Relaxed structures: Fm-3m Ir2P(110) on P63mc AlN(11-20)

4 cells of Ir2P(110) on 3 of AlN(11-20), with [001] along [1-100]; the film is strained by −2.9% and −4.7% in the plane and +4.4% along its normal. The learned potential PET-MAD placed the film on the substrate, for up to three pairs of terminations. DFT then relaxed up to 6 Å on each side of the interface, with the rest of the substrate held and the rest of the film rigid, and the same atoms of each slab alone.

The strained slab of Fm-3m Ir2P(110) alone (48 Ir and 24 P atoms), relaxed in r2SCAN+rVV10:
72
Lattice="0 5.3721 0 -14.9154 0 0 0 0 24" pbc="T T F"
Ir -14.458 1.371 6.926
Ir -10.729 1.371 6.926
Ir -7.001 1.371 6.926
Ir -3.272 1.371 6.926
Ir -14.458 3.988 6.925
Ir -10.729 3.988 6.925
Ir -7.001 3.988 6.925
Ir -3.272 3.988 6.925
P -12.594 5.366 6.87
P -8.865 5.366 6.87
P -5.136 5.366 6.87
P -1.407 5.366 6.87
Ir -12.594 1.316 8.936
Ir -8.865 1.316 8.936
Ir -5.136 1.316 8.936
Ir -1.407 1.316 8.936
P -14.458 2.68 8.946
P -10.729 2.68 8.946
P -7.001 2.68 8.946
P -3.272 2.68 8.946
Ir -12.594 4.043 8.935
Ir -8.865 4.043 8.935
Ir -5.136 4.043 8.935
Ir -1.407 4.043 8.935
Ir -14.458 1.351 10.975
Ir -10.729 1.351 10.975
Ir -7 1.351 10.975
Ir -3.272 1.351 10.975
Ir -14.458 4.01 10.975
Ir -10.729 4.01 10.975
Ir -7.001 4.01 10.975
Ir -3.272 4.01 10.975
P -12.594 5.366 10.974
P -8.865 5.366 10.974
P -5.136 5.366 10.974
P -1.407 5.366 10.974
Ir -12.594 1.32 13.017
Ir -8.865 1.32 13.017
Ir -5.136 1.32 13.017
Ir -1.407 1.32 13.017
P -14.458 2.681 13.006
P -10.729 2.681 13.006
P -7 2.681 13.006
P -3.271 2.681 13.006
Ir -12.594 4.04 13.017
Ir -8.865 4.04 13.017
Ir -5.136 4.04 13.017
Ir -1.408 4.04 13.017
Ir -14.457 1.357 15.037
Ir -10.728 1.357 15.037
Ir -6.999 1.357 15.037
Ir -3.271 1.357 15.037
Ir -14.458 4.003 15.035
Ir -10.729 4.003 15.035
Ir -7 4.003 15.035
Ir -3.271 4.003 15.035
P -12.593 5.367 15.075
P -8.864 5.367 15.075
P -5.135 5.367 15.075
P -1.406 5.367 15.075
Ir -12.595 1.296 17.058
Ir -8.866 1.296 17.058
Ir -5.137 1.296 17.058
Ir -1.408 1.296 17.058
P -14.459 2.682 17.099
P -10.73 2.682 17.099
P -7.001 2.682 17.099
P -3.272 2.682 17.099
Ir -12.593 4.066 17.057
Ir -8.865 4.066 17.057
Ir -5.136 4.066 17.057
Ir -1.407 4.066 17.057
